Relaxed point defects in Sr2HfSiO6 (Fm-3m)

Each is one defect in a periodic cell, named by the atoms that it adds and removes. Nearby atoms may have rearranged, and its site needn't be the most stable one. Unless it was free, the lattice is the bulk crystal's, which may come from another functional.

One interstitial Ag atom (AgHf6O36Si6Sr12, charge +3), loosely relaxed in r2SCAN:
61
Lattice="7.7391 3.8695 -3.8695 3.8695 -7.7391 -3.8695 -3.8695 -3.8695 -7.7391" pbc="T T T"
Sr 5.842 -5.793 -13.599
O 7.793 -5.927 -11.66
O 3.871 -5.689 -11.668
O 5.702 -3.846 -11.669
Hf 3.886 -7.755 -11.594
O 5.948 -7.776 -11.639
O 1.822 -7.734 -11.553
Si 3.88 -3.864 -11.625
O 3.855 -2.095 -11.574
Hf 3.86 -0.082 -11.561
Sr 5.846 -5.79 -10.271
O 0.023 -7.719 -9.79
O 3.924 -3.929 -9.781
Sr 1.984 -5.836 -9.68
Sr 5.831 -1.944 -9.69
Sr 1.927 -9.717 -9.591
Sr 1.92 -1.935 -9.642
O 3.902 -7.715 -9.524
O 7.752 -3.87 -9.542
O -0.021 -3.844 -9.539
O 3.879 -0.054 -9.532
Hf 0.04 -7.69 -7.759
O 7.786 -5.675 -7.757
Si 3.805 -7.838 -7.715
O 2.083 -7.731 -7.725
O 3.853 -5.967 -7.692
Ag 5.821 -5.821 -7.724
O 0.046 -5.677 -7.748
O -1.801 -3.927 -7.652
Si 0.022 -3.908 -7.699
O 1.825 -3.883 -7.743
O 5.972 -3.854 -7.733
O 9.556 -3.911 -7.726
Hf 3.791 -3.78 -7.727
Si 7.834 -3.805 -7.734
O 0.03 -2.083 -7.653
O 7.752 -2.079 -7.704
O 3.898 -1.821 -7.712
Si 3.912 -0.021 -7.747
O 5.697 -0.024 -7.734
Hf 7.754 -0.019 -7.726
O 3.886 -7.774 -5.909
O 0.05 -3.914 -5.907
O 7.74 -3.926 -5.925
O 3.872 0.015 -5.916
Sr 1.958 -5.804 -5.754
Sr 5.847 -1.962 -5.791
Sr 1.925 -1.937 -5.793
Sr 5.807 1.902 -5.824
O 3.898 -3.916 -5.665
O 7.718 0.015 -5.676
Sr 5.795 -5.851 -5.183
O 3.873 -2.08 -3.869
O 0.019 -1.825 -3.875
Hf 3.981 -0.12 -3.856
O 3.845 -5.714 -3.791
O 2.072 -3.877 -3.847
Si 3.858 -3.88 -3.835
O 1.799 -0.05 -3.846
O 5.947 -0.019 -3.839
Sr 1.941 -1.961 -1.889

One interstitial Ag atom (AgHf6O36Si6Sr12, charge -1), loosely relaxed in r2SCAN:
61
Lattice="7.7391 3.8695 -3.8695 3.8695 -7.7391 -3.8695 -3.8695 -3.8695 -7.7391" pbc="T T T"
Sr 5.82 -5.747 -13.56
Hf 3.819 -7.796 -11.688
O 5.883 -7.822 -11.674
O 3.895 -5.742 -11.709
O 5.651 -3.875 -11.653
O 1.785 -7.803 -11.586
O 7.683 -5.951 -11.628
Si 3.822 -3.912 -11.616
Hf 7.722 -3.861 -11.588
O 3.792 -2.102 -11.564
Sr 5.671 -5.957 -10.12
O -0.021 -7.704 -9.776
O 3.951 -3.954 -9.797
Sr 5.748 -1.879 -9.751
Sr 1.929 -5.815 -9.656
Sr 1.878 -9.675 -9.629
O 3.822 -7.777 -9.617
Sr 1.98 -2.082 -9.58
O -0.091 -3.955 -9.521
O 7.756 -3.782 -9.508
O 3.842 -0.04 -9.532
Si 3.823 -7.768 -7.761
O 3.601 -6.045 -7.751
O 1.806 -3.914 -7.756
O -0.042 -2.1 -7.798
O 8.079 -1.831 -7.763
O 1.98 -7.84 -7.747
O -0.029 -5.697 -7.697
Ag 6.451 -5.335 -7.713
Hf 4.084 -3.986 -7.745
O -1.871 -3.931 -7.664
Si 0.012 -3.911 -7.731
O 9.542 -3.741 -7.737
Si 7.815 -3.452 -7.748
O 6.043 -3.079 -7.749
O 3.805 -1.845 -7.718
Si 3.849 -0.081 -7.746
O 5.657 -0.018 -7.749
O 7.743 -3.757 -5.997
O 3.822 -7.781 -5.886
Sr 1.968 -5.742 -5.862
O -0.005 -3.822 -5.941
Sr 1.971 -1.98 -5.869
O 3.815 -0.013 -5.945
Sr 5.767 1.916 -5.828
O 3.892 -3.944 -5.674
Sr 5.743 -1.856 -5.727
O 7.694 0.046 -5.684
Sr 5.6 -5.97 -5.35
Hf -0.018 -3.769 -3.882
O 2.061 -3.719 -3.864
O 3.923 -2.09 -3.898
O -0.133 -1.791 -3.892
O 1.72 -0.229 -3.882
O 3.776 -5.678 -3.772
Si 3.837 -3.839 -3.849
O 5.964 -0.231 -3.796
Hf 3.806 -0.023 -3.846
O 4.571 1.785 -3.824
Hf 7.625 3.8 -3.82
Sr 1.906 -1.93 -1.925

One interstitial Ag atom (AgHf6O36Si6Sr12, atomic moments summing to 0.8 μB), loosely relaxed in r2SCAN:
61
Lattice="7.7391 3.8695 -3.8695 3.8695 -7.7391 -3.8695 -3.8695 -3.8695 -7.7391" pbc="T T T"
Sr 5.824 -5.743 -13.571
Hf 3.821 -7.793 -11.681
O 5.885 -7.8 -11.68
O 3.887 -5.734 -11.72
O 1.79 -7.793 -11.589
O 7.701 -5.946 -11.628
Si 3.824 -3.9 -11.624
O 5.658 -3.866 -11.646
Hf 7.734 -3.855 -11.592
O 3.786 -2.096 -11.566
Hf 3.782 -0.069 -11.555
Sr 5.682 -5.928 -10.146
O -0.009 -7.707 -9.773
O 3.919 -3.952 -9.806
Sr 1.94 -5.828 -9.662
Sr 5.768 -1.887 -9.726
Sr 1.892 -9.676 -9.619
O 3.839 -7.759 -9.608
Sr 1.947 -2.033 -9.618
O -0.065 -3.947 -9.522
O 7.748 -3.83 -9.495
O 3.853 -0.038 -9.531
O 1.82 -3.894 -7.756
O 5.991 -3.232 -7.755
O -0.031 -2.097 -7.784
O 7.98 -1.872 -7.756
O 2.009 -7.816 -7.735
Si 3.833 -7.756 -7.749
O 3.674 -6.016 -7.742
O -0.004 -5.693 -7.686
Ag 6.321 -5.392 -7.729
O -1.854 -3.929 -7.668
Si 0.014 -3.907 -7.726
Hf 3.964 -3.928 -7.744
O 9.55 -3.738 -7.729
Si 7.828 -3.519 -7.748
O 3.797 -1.836 -7.727
Si 3.852 -0.063 -7.749
O 5.664 -0.022 -7.744
O 7.719 -3.822 -6.008
O 3.838 -7.771 -5.884
O 0.013 -3.826 -5.937
O 3.815 -0.018 -5.947
Sr 1.973 -5.754 -5.839
Sr 1.944 -1.95 -5.843
Sr 5.762 -1.875 -5.763
Sr 5.775 1.913 -5.819
O 3.883 -3.939 -5.673
O 7.706 0.049 -5.685
Sr 5.628 -5.956 -5.344
Hf -0.006 -3.777 -3.878
O 2.065 -3.769 -3.857
O 3.91 -2.1 -3.896
O -0.075 -1.782 -3.887
O 1.752 -0.136 -3.869
Hf 3.845 -0.058 -3.854
O 3.806 -5.684 -3.773
Si 3.843 -3.852 -3.848
O 5.951 -0.195 -3.824
O 4.441 1.828 -3.845
Sr 1.914 -1.931 -1.919

One interstitial Ag atom (AgHf6O36Si6Sr12, charge +2, atomic moments summing to 0.9 μB), loosely relaxed in r2SCAN:
61
Lattice="7.7391 3.8695 -3.8695 3.8695 -7.7391 -3.8695 -3.8695 -3.8695 -7.7391" pbc="T T T"
Sr 5.839 -5.796 -13.604
O 7.781 -5.935 -11.668
O 3.879 -5.691 -11.664
O 5.7 -3.844 -11.664
Hf 3.886 -7.755 -11.595
O 5.944 -7.774 -11.641
Si 3.872 -3.867 -11.625
O 3.852 -2.095 -11.577
Hf 3.853 -0.078 -11.561
O 1.826 -7.737 -11.549
Sr 5.845 -5.793 -10.246
O 0.017 -7.71 -9.791
O 3.922 -3.927 -9.788
Sr 1.981 -5.827 -9.671
Sr 5.829 -1.953 -9.672
Sr 1.931 -9.715 -9.585
O 7.759 -3.866 -9.55
Sr 1.921 -1.945 -9.65
O 3.899 -7.726 -9.532
O -0.02 -3.845 -9.532
O 3.883 -0.062 -9.53
Hf 0.048 -7.694 -7.76
O 7.877 -5.663 -7.753
O 2.067 -7.782 -7.73
Si 3.813 -7.832 -7.717
O 3.763 -5.978 -7.697
Ag 5.82 -5.821 -7.725
O 0.049 -5.677 -7.743
O -1.8 -3.928 -7.656
Si 0.029 -3.905 -7.696
O 1.826 -3.866 -7.741
O 9.573 -3.859 -7.721
Hf 3.818 -3.816 -7.725
O 5.98 -3.761 -7.737
Si 7.827 -3.809 -7.734
O 0.021 -2.08 -7.657
O 7.798 -2.062 -7.707
O 3.873 -1.829 -7.705
Si 3.905 -0.035 -7.747
O 5.692 -0.041 -7.733
Hf 7.754 -0.016 -7.725
O 3.881 -7.777 -5.901
O 0.046 -3.914 -5.907
O 7.741 -3.915 -5.919
O 3.865 0.017 -5.923
Sr 1.968 -5.808 -5.766
Sr 5.841 -1.961 -5.796
Sr 1.93 -1.941 -5.785
Sr 5.802 1.906 -5.815
O 3.905 -3.919 -5.658
O 7.724 0.012 -5.675
Sr 5.794 -5.848 -5.207
O 3.897 -2.073 -3.876
O -0.027 -1.841 -3.875
Hf 3.952 -0.086 -3.856
O 3.859 -5.706 -3.783
O 2.078 -3.861 -3.849
Si 3.865 -3.866 -3.835
O 1.79 -0.142 -3.844
O 5.945 -0.036 -3.84
Sr 1.941 -1.95 -1.909

One interstitial Ag atom (AgHf13O78Si13Sr26, charge +1), loosely relaxed in r2SCAN:
131
Lattice="11.6086 0 -3.8695 3.8695 -11.6086 0 0 3.8695 -11.6086" pbc="T T T"
O 11.6 -7.738 -13.666
O 11.61 -0.002 -13.67
Sr 9.699 -1.92 -13.55
Sr 9.689 -5.815 -13.549
Sr 13.536 -5.813 -13.549
Sr 9.665 1.93 -13.52
O 11.609 -3.868 -13.419
O 7.757 0.021 -13.409
O 5.922 -7.763 -11.682
O 7.759 -5.923 -11.68
O 3.841 -5.689 -11.672
O 5.686 -3.849 -11.686
Si 7.759 -7.76 -11.636
O 13.625 -7.822 -11.604
O 9.541 -7.74 -11.6
Hf 11.593 -7.743 -11.603
O 11.629 -5.677 -11.611
Si 3.839 -3.852 -11.63
O 9.818 -3.868 -11.606
Si 11.62 -3.865 -11.611
Hf 7.794 -3.832 -11.635
O 13.425 -3.84 -11.616
O 3.858 -2.057 -11.603
O 11.613 -2.06 -11.608
O 7.743 -1.805 -11.62
O 1.809 0.002 -11.602
Hf 3.862 0.008 -11.597
O 5.924 -0.009 -11.615
Si 7.741 0.006 -11.605
O 9.544 -0.011 -11.598
Hf 11.605 -0.01 -11.609
O 7.716 1.805 -11.6
O 11.519 2.023 -11.607
O 3.875 2.062 -11.591
Sr 5.802 -5.804 -10.255
O 7.702 -7.702 -9.806
O 3.906 -3.901 -9.808
O 11.626 -3.872 -9.803
O 7.73 0 -9.8
Sr 9.682 -5.798 -9.678
Sr 13.536 -5.81 -9.669
Sr 1.921 -1.921 -9.679
Sr 5.813 -1.93 -9.678
Sr 9.7 -1.909 -9.67
Sr 1.922 1.934 -9.678
Sr 5.815 1.921 -9.679
Sr 9.65 1.912 -9.677
O 3.854 -7.754 -9.562
O 7.755 -3.857 -9.566
O 11.593 -7.736 -9.544
O 3.87 0.001 -9.542
O 11.619 0.002 -9.547
O 11.606 -9.548 -7.739
O 5.633 -7.968 -7.736
Si 3.789 -7.817 -7.735
Hf 7.769 -7.77 -7.739
O 9.793 -7.769 -7.732
Si 11.598 -7.742 -7.736
O 13.4 -7.74 -7.74
O 3.643 -5.974 -7.738
O 11.589 -5.93 -7.735
Ag 5.808 -5.801 -7.74
O 7.971 -5.634 -7.739
Hf 11.626 -3.864 -7.744
Hf 3.84 -3.837 -7.738
Si 7.823 -3.788 -7.743
O 9.594 -3.783 -7.743
O 5.975 -3.635 -7.741
O 7.83 -2.021 -7.741
O 3.823 -1.809 -7.738
O 11.633 -1.803 -7.748
O 2.058 0.038 -7.739
Si 3.87 0.001 -7.739
O 5.682 -0.036 -7.739
Hf 7.743 0.012 -7.738
O 9.805 0.013 -7.75
Si 11.608 -0.004 -7.742
O 3.915 1.811 -7.74
O 3.854 -7.75 -5.911
O 11.608 -7.739 -5.927
O 7.756 -3.852 -5.917
O 3.87 0.002 -5.936
O 11.592 -0.02 -5.938
Sr 5.795 -9.677 -5.799
Sr 9.688 -9.686 -5.799
Sr 13.518 -9.688 -5.796
Sr 9.682 -5.794 -5.798
Sr 13.529 -5.791 -5.797
Sr 1.925 -1.919 -5.799
Sr 5.818 -1.931 -5.799
Sr 9.683 -1.928 -5.828
O 7.703 -7.707 -5.669
O 3.907 -3.904 -5.672
O 11.617 -3.869 -5.681
O 7.739 0.005 -5.678
Sr 5.805 -5.804 -5.224
O 3.866 -9.802 -3.856
O 11.607 -9.799 -3.869
O 7.751 -9.55 -3.873
O 9.556 -7.743 -3.889
Hf 11.609 -7.738 -3.869
O 11.611 -5.678 -3.868
O 2.068 -3.867 -3.878
O 9.811 -3.863 -3.865
Si 11.617 -3.873 -3.871
O 3.865 -2.06 -3.887
O 11.604 -2.068 -3.875
O 7.744 -1.8 -3.864
O 1.816 0.011 -3.863
Hf 3.877 -0.006 -3.881
O 5.931 0 -3.875
Si 7.731 0.005 -3.867
O 9.537 -0.005 -3.873
Hf 11.564 -0.043 -3.898
Hf 3.815 -7.775 -3.841
O 5.923 -7.757 -3.791
Si 7.77 -7.755 -3.847
O 13.662 -7.733 -3.849
O 7.768 -5.918 -3.807
O 3.849 -5.684 -3.797
Si 3.851 -3.847 -3.842
O 5.687 -3.845 -3.796
Hf 7.784 -3.825 -3.841
O 7.791 -7.745 -2.062
Sr 5.81 -9.682 -2.022
O 3.848 -3.838 -2.044
Sr 1.934 -1.932 -1.942
Sr 5.806 -1.936 -1.927
O 3.819 -7.731 -1.806
Sr 5.799 -5.794 -1.847
O 3.892 -0.03 -1.825
